Relaxed point defects in BaGe (Cmcm)

Each is one defect in a periodic cell, named by the atoms that it adds and removes. Nearby atoms may have rearranged, and its site needn't be the most stable one. Unless it was free, the lattice is the bulk crystal's, which may come from another functional.

One Ba vacancy (Ba23Ge24), relaxed in r2SCAN:
47
Lattice="0 12.0608 0 -7.6206 6.0304 -8.6441 0 -24.1217 17.2881" pbc="T T T"
Ba -5.169 7.736 -5.493
Ge -4.988 11.305 -5.379
Ba -5.086 4.358 -3.261
Ge -5.051 0.797 -3.229
Ge -5.078 -0.742 -1.089
Ge -2.633 5.274 -1.104
Ba -5.103 7.701 -1.105
Ba -2.451 1.706 -0.99
Ba -2.564 -1.696 1.081
Ge 0 0.601 1.081
Ge -5.065 0.787 1.081
Ba -5.104 4.393 1.081
Ge -2.665 6.79 1.081
Ba 0 7.463 3.128
Ge 0 -0.881 3.244
Ge -5.078 -0.742 3.25
Ba -2.451 1.706 3.151
Ba -5.103 -4.36 3.266
Ge -2.633 5.274 3.265
Ba 0 4.402 5.313
Ge -5.051 -11.264 5.391
Ba -5.086 -7.703 5.422
Ge -2.569 -5.234 5.415
Ba -2.535 -1.673 5.383
Ge 0 0.742 5.368
Ge -4.988 -12.817 7.54
Ba -2.517 -10.39 7.539
Ba 0 -4.366 7.54
Ge -2.543 -6.772 7.555
Ge 0 -0.745 7.552
Ba -5.169 -4.325 7.654
Ba -2.516 -13.698 9.725
Ge -4.956 -11.301 9.725
Ge 0 -11.272 9.725
Ba -5.056 -7.726 9.725
Ba 0 -7.652 9.725
Ge -2.556 -5.243 9.725
Ba 0 -16.426 11.909
Ge 0 -12.805 11.897
Ba -2.517 -10.39 11.91
Ge -2.543 -6.772 11.894
Ge -2.569 -17.295 14.035
Ba 0 -19.719 14.136
Ba -2.535 -13.734 14.066
Ge 0 -11.319 14.081
Ge 0 -12.942 16.205
Ba 0 -16.659 16.321

One Ge vacancy (Ba24Ge23), relaxed in r2SCAN:
47
Lattice="0 12.0608 0 -7.6206 6.0304 -8.6441 0 -24.1217 17.2881" pbc="T T T"
Ge -5.091 11.275 -5.407
Ba -5.068 7.663 -5.29
Ge -5.083 0.746 -3.243
Ba -5.11 4.372 -3.23
Ba -2.553 1.633 -1.193
Ge -5.052 -0.793 -1.066
Ge -2.53 5.244 -1.076
Ba -5.052 7.684 -1.041
Ba -2.381 -1.557 1.081
Ge -5.007 0.76 1.081
Ba -5.048 4.342 1.081
Ba 0 4.421 1.081
Ge -2.504 6.8 1.081
Ba -5.052 -4.377 3.202
Ge -5.052 -0.793 3.227
Ge -2.53 5.244 3.238
Ba 0 -4.368 3.276
Ge 0 -0.655 3.377
Ba -2.553 1.633 3.354
Ge -5.083 -11.315 5.404
Ba -5.11 -7.689 5.391
Ge -2.538 -5.285 5.402
Ba -2.511 -1.658 5.414
Ba 0 4.369 5.432
Ge 0 0.763 5.529
Ba -5.068 -4.398 7.451
Ge -5.091 -12.847 7.568
Ba -2.568 -10.407 7.603
Ge -2.568 -6.823 7.578
Ba 0 -4.412 7.574
Ge 0 -0.774 7.63
Ba -2.572 -13.749 9.725
Ge -5.116 -11.291 9.725
Ge 0 -11.31 9.725
Ba 0 -7.683 9.725
Ba -5.24 -7.588 9.725
Ge -2.614 -5.27 9.725
Ge 0 -12.834 11.819
Ba -2.568 -10.407 11.846
Ba 0 -16.472 11.875
Ge -2.568 -6.823 11.871
Ge 0 -11.297 13.92
Ge -2.538 -17.345 14.048
Ba -2.511 -13.719 14.035
Ba 0 -7.692 14.017
Ge 0 -12.716 16.072
Ba 0 -16.429 16.173
